Relaxed surfaces of TiSi2 (P6222)

Miller indices refer to the conventional cell with roughly a = 4.7 Å, c = 6.5 Å. A slab's termination, or an adsorbate's site, needn't be the most stable one. Unless it was free, the lattice is the bulk crystal's, which may come from another functional.

A (21-32) slab (48 Si and 24 Ti atoms), relaxed in r2SCAN with the first 27 atoms held:
72
Lattice="8.0706 0 0 -2.5779 11.1795 0 0 0 25.8279" pbc="T T F"
Ti 1.056 10.386 10.844
Ti 5.292 7.809 11.076
Si 3.538 9.707 11.083
Si 5.007 1.475 11.337
Si 7.447 0.756 11.534
Si -1.427 10.103 11.505
Si 6.38 3.835 11.745
Si 2.567 1.232 12.042
Ti 0.771 3.091 12.006
Ti -0.317 6.104 12.238
Ti 3.919 3.527 12.471
Si 2.165 5.426 12.478
Si 1.056 8.372 12.732
Si 5.271 5.821 12.9
Si 3.496 7.654 12.928
Si 2.429 10.733 13.139
Si -1.384 8.13 13.436
Ti 4.89 9.989 13.4
Ti 6.38 1.822 13.633
Si 0.792 1.144 13.872
Ti -0.032 10.425 13.865
Si -0.317 4.091 14.126
Si 3.897 1.539 14.294
Si 2.123 3.372 14.323
Si 1.056 6.451 14.534
Si 5.313 3.848 14.831
Ti 3.517 5.707 14.795
Si 7.386 2.126 7.66
Si 5.104 5.487 7.706
Ti -0.554 4.754 7.849
Si 1.568 2.873 7.854
Ti -1.679 7.747 8.112
Ti 2.551 5.191 8.34
Si 0.703 6.959 8.389
Si -0.078 9.675 8.632
Si 3.98 7.466 8.784
Si 2.365 9.44 8.811
Si 3.65 1.24 9.082
Ti 6.11 0.53 9.22
Si 5.313 9.778 9.341
Ti 5.048 3.469 9.373
Ti 1.129 0.901 9.578
Si -0.568 2.897 9.852
Si 6.382 5.77 9.939
Si 2.547 3.215 10.096
Si 0.754 5.026 10.134
Si -0.324 8.086 10.429
Ti 2.167 7.348 10.538
Si 3.962 5.492 10.657
Ti 2.441 8.761 15.016
Ti -1.4 6.131 15.243
Si 4.941 8.064 15.273
Si 3.802 10.967 15.54
Si -0.313 2.119 15.739
Si -0.045 8.431 15.662
Si -1.832 10.266 15.716
Si 1.328 10.81 16.217
Ti 2.072 1.456 16.292
Ti 1 4.465 16.402
Si 3.492 3.629 16.464
Ti 5.369 1.845 16.715
Si 2.407 6.796 16.816
Si 6.298 4.284 17.045
Si 4.894 6.286 17.159
Si 3.814 9.118 17.319
Si -0.045 6.557 17.486
Ti -1.759 8.382 17.576
Ti 7.735 0.185 17.776
Si -0.471 10.586 17.948
Si -0.163 2.716 17.978
Ti 1.297 8.76 17.965
Si 2.475 10.971 18.315

A (22-41) slab (54 Si and 27 Ti atoms), relaxed in r2SCAN with the first 31 atoms held:
81
Lattice="8.1543 0 0 4.0772 13.3199 0 0 0 24.7757" pbc="T T F"
Si 2.76 2.81 10.475
Si 5.394 2.81 10.475
Ti 8.154 2.81 10.475
Si 7.496 11.627 10.825
Si 4.736 11.614 10.897
Ti 10.193 11.621 10.861
Ti 2.039 0.451 11.247
Si 4.736 0.458 11.212
Si 7.496 0.445 11.283
Si 5.394 9.262 11.633
Ti 8.154 9.262 11.633
Si 10.914 9.262 11.633
Si 3.419 4.759 11.984
Ti 6.116 4.753 12.02
Si 8.813 4.746 12.055
Si 4.736 6.91 12.37
Si 7.496 6.897 12.441
Ti 10.193 6.903 12.406
Si 1.317 2.394 12.792
Ti 4.077 2.394 12.792
Si 6.837 2.394 12.792
Si 11.573 11.211 13.142
Ti 6.116 11.205 13.178
Si 8.813 11.198 13.214
Si 0.659 0.042 13.528
Si 3.419 0.029 13.6
Ti 6.116 0.035 13.564
Ti 4.077 8.846 13.95
Si 6.837 8.846 13.95
Si 9.471 8.846 13.95
Si 7.496 4.343 14.301
Si 3.426 5.557 7.454
Ti 6.134 5.645 7.454
Si 8.761 5.31 7.584
Ti 10.174 7.63 7.806
Si 4.709 7.68 7.841
Si 7.563 7.764 8.004
Si 1.545 3.133 8.227
Ti 4.136 3.257 8.172
Si 6.699 3.325 8.32
Ti 6.087 12.037 8.587
Si 11.54 12.076 8.553
Si 8.736 11.946 8.709
Ti 6.092 0.873 8.94
Si 0.657 0.831 9.015
Si 3.452 0.883 9.007
Ti 4.075 9.701 9.262
Si 6.743 9.691 9.32
Si 9.574 9.662 9.282
Ti 2.045 5.176 9.749
Si 4.749 5.184 9.748
Si 7.514 5.202 9.721
Si 3.428 7.334 10.139
Ti 6.13 7.32 10.115
Si 8.825 7.322 10.089
Ti 2.057 4.35 14.321
Si 4.73 4.346 14.376
Si 3.417 6.478 14.709
Ti 6.117 6.482 14.682
Si 8.805 6.482 14.676
Si 2.806 1.963 15.063
Si 5.355 2.036 15.08
Ti 8.146 1.955 15.206
Si 7.56 10.765 15.404
Si 4.833 10.772 15.488
Ti 10.193 10.76 15.455
Si 11.574 12.866 15.796
Si 8.793 12.987 15.849
Ti 6.133 12.983 15.872
Si 2.636 8.369 16.125
Si 5.647 8.478 16.248
Ti 8.221 8.379 16.266
Si 8.76 4.057 16.535
Si 3.402 3.937 16.605
Ti 6.073 3.953 16.644
Si 4.661 6.295 16.839
Ti 2.009 6.095 16.967
Si 6.5 1.376 17.127
Si 7.381 6.131 17.067
Si 1.631 1.899 17.204
Ti 4.066 1.603 17.386

A (21-32) slab (48 Si and 24 Ti atoms), relaxed in r2SCAN with the first 27 atoms held:
72
Lattice="8.0706 0 0 -2.5779 11.1795 0 0 0 26.0244" pbc="T T F"
Ti 2.429 8.72 11.04
Ti -1.406 6.143 11.273
Si 4.911 8.041 11.28
Si 3.802 10.988 11.534
Si -0.054 8.437 11.702
Si -1.828 10.27 11.73
Si -0.317 2.169 11.941
Ti 2.144 1.425 12.202
Si 1.362 10.746 12.238
Ti 1.056 4.438 12.435
Ti 5.292 1.861 12.667
Si 3.538 3.76 12.674
Si 2.429 6.706 12.928
Si 6.644 4.155 13.096
Si 4.869 5.988 13.125
Si 3.802 9.067 13.336
Si -0.011 6.464 13.633
Ti -1.807 8.323 13.597
Ti 7.753 0.156 13.829
Ti 1.341 8.759 14.062
Si -0.413 10.657 14.069
Si 1.056 2.425 14.323
Si 3.496 1.706 14.519
Si 2.693 11.053 14.491
Si 2.429 4.785 14.73
Si 6.686 2.182 15.027
Ti 4.89 4.041 14.991
Si 6.111 2.034 6.957
Si -0.037 0.705 7.64
Si 6.42 4.055 7.928
Ti 0.695 3.145 7.999
Si 2.431 1.226 8.13
Ti -0.297 6.163 8.351
Ti 3.948 3.426 8.473
Si 2.066 5.234 8.6
Si 1.3 8.075 8.831
Si 5.302 5.893 8.983
Si 3.726 7.833 8.984
Si 2.446 10.729 9.345
Ti 4.898 10.078 9.383
Ti 6.389 1.821 9.63
Si -1.385 8.16 9.564
Ti -0.036 10.407 9.833
Si 0.773 1.146 9.943
Si -0.315 4.094 10.162
Si 3.901 1.549 10.285
Si 2.121 3.338 10.311
Si 1.049 6.443 10.622
Ti 3.524 5.701 10.744
Si 5.299 3.844 10.834
Ti 3.817 7.082 15.219
Ti -0.031 4.472 15.391
Si 6.311 6.384 15.473
Si 5.185 9.313 15.723
Si 1.331 6.744 15.865
Si -0.453 8.588 15.903
Si 1.085 0.518 16.16
Si 2.733 9.116 16.424
Ti 0.922 10.915 16.397
Ti 2.398 2.781 16.606
Si 4.858 1.956 16.663
Ti 6.699 0.168 16.869
Si 3.754 5.113 16.994
Si -0.238 2.587 17.183
Si 6.286 4.556 17.297
Si 5.209 7.465 17.487
Si 1.262 4.771 17.737
Ti -0.381 6.701 17.76
Ti -1.514 9.706 17.929
Si 0.911 8.922 18.126
Ti 2.666 7.081 18.159
Si 3.914 9.299 18.534

A (10-13) slab (36 Si and 18 Ti atoms), relaxed in r2SCAN with the first 21 atoms held:
54
Lattice="4.7079 0 0 2.354 13.8773 0 0 0 26.5665" pbc="T T F"
Si 3.495 7.658 11.202
Si 3.567 12.284 11.202
Si 4.708 2.452 11.513
Ti 1.177 6.441 11.854
Ti 5.885 11.067 11.854
Si 2.354 1.18 12.195
Si 3.567 5.225 12.506
Si 3.495 9.851 12.506
Ti 4.708 0.019 12.817
Si 1.141 4.064 13.128
Si 5.921 8.69 13.128
Si 4.708 12.735 13.439
Ti 3.531 2.848 13.78
Ti 3.531 7.474 13.78
Si 2.354 11.463 14.12
Si 1.213 1.631 14.431
Si 1.141 6.257 14.431
Ti 4.708 10.303 14.743
Si 3.495 0.471 15.054
Si 3.567 5.096 15.054
Si 2.354 9.142 15.365
Si 1.238 0.172 7.17
Si 1.223 5.486 7.432
Ti 3.502 4.457 8.045
Ti 5.947 13.69 8.011
Si 2.22 8.331 8.432
Si 3.591 12.3 8.673
Si 1.033 3.4 8.758
Ti 4.64 7.21 8.959
Si 3.644 2.034 9.276
Si 5.983 11.38 9.313
Si 2.309 6.099 9.557
Ti 1.233 0.822 9.865
Ti 3.566 10.029 9.917
Si 4.645 4.847 10.318
Si 5.885 8.828 10.561
Si 5.888 13.484 10.574
Ti 2.342 3.619 10.898
Ti 1.195 3.86 15.691
Ti 3.567 13.102 15.762
Si 4.675 7.809 16.149
Si 3.538 2.643 16.332
Si 5.982 11.957 16.404
Ti 2.297 6.72 16.709
Si 1.286 1.558 16.799
Si 3.418 10.59 16.914
Si 4.612 5.485 17.268
Ti 5.852 9.512 17.615
Ti 3.601 0.404 17.69
Si 2.487 4.224 17.884
Si 3.557 8.52 18.212
Ti 4.801 3.023 18.557
Si 1.211 0.463 18.842
Si 2.508 2.363 19.47

A (31-41) slab (60 Si and 30 Ti atoms), relaxed in r2SCAN with the first 36 atoms held:
90
Lattice="8.0706 0 0 -1.5416 13.9909 0 0 0 26.4408" pbc="T T F"
Si 3.729 2.995 11.122
Si 4.838 5.292 11.133
Si 0.624 3.548 11.29
Si 0.719 11.2 11.424
Ti -0.369 8.856 11.465
Ti 4.553 9.465 11.65
Si 5.145 0.725 11.807
Ti 6.212 3.079 11.836
Si 1.954 1.392 12.01
Si 0.983 6.653 12.236
Si 2.092 8.95 12.248
Si 5.948 7.206 12.405
Si 7.585 0.867 12.539
Ti 4.955 12.513 12.579
Ti 1.807 13.123 12.765
Si 2.398 4.383 12.922
Ti 3.465 6.737 12.95
Si 7.279 5.05 13.125
Si 6.307 10.311 13.351
Si -0.654 12.608 13.362
Si 3.202 10.864 13.519
Ti 3.75 2.181 13.693
Si 4.838 4.525 13.653
Ti 0.602 2.79 13.879
Si -0.348 8.041 14.036
Ti 0.719 10.395 14.065
Si 4.532 8.707 14.239
Si 6.212 2.275 14.476
Si 3.561 13.969 14.465
Si 1.997 0.531 14.633
Ti 1.004 5.838 14.808
Si 2.092 8.182 14.768
Ti 5.927 6.448 14.993
Ti 7.585 0.062 15.179
Si 4.976 11.699 15.15
Si 1.786 12.365 15.353
Si 6.505 0.057 7.609
Si 3.121 0.23 7.926
Si 0.738 0.231 8.228
Ti 6.299 11.892 8.197
Ti 3.235 12.401 8.329
Si 3.747 3.799 8.463
Ti 4.784 6.064 8.654
Si 0.391 3.92 8.933
Si 0.72 11.958 8.939
Si -0.555 9.705 8.993
Ti 5.035 1.506 9.177
Si 4.562 10.32 9.155
Si 6.05 3.89 9.262
Ti 2.045 2.082 9.407
Si 0.985 7.487 9.64
Ti 2.072 9.78 9.608
Si 5.99 7.957 9.778
Si 7.559 1.609 10.02
Si 4.925 13.296 10.034
Ti 2.366 5.186 10.269
Si 3.424 7.524 10.329
Si 1.893 13.837 10.29
Ti 7.322 5.771 10.46
Si 6.36 11.063 10.736
Ti -0.652 13.402 10.724
Si 3.158 11.695 10.912
Si 3.455 5.888 15.512
Si 2.347 3.663 15.603
Si 7.305 4.185 15.769
Si -0.637 11.878 15.851
Ti 6.331 9.526 15.957
Si 3.715 1.342 16.088
Ti 3.173 10.105 16.168
Ti 4.834 3.671 16.294
Si 0.627 2.064 16.44
Si -0.317 7.258 16.572
Si 4.424 7.851 16.645
Si 0.699 9.593 16.721
Si 6.329 1.496 17.012
Ti 3.583 13.091 17.036
Ti 2.082 7.352 17.331
Ti 0.479 13.815 17.3
Si 1.041 4.991 17.361
Si 6.059 5.583 17.562
Si 6.1 13.226 17.699
Si 5.033 10.933 17.762
Si 3.606 5.325 17.931
Si 1.678 11.585 17.858
Ti 2.423 2.871 18.129
Ti 7.28 3.485 18.346
Si 4.247 1.147 18.366
Ti -0.675 11.083 18.376
Si 0.432 1.343 18.764
Si 4.83 3.486 19.029
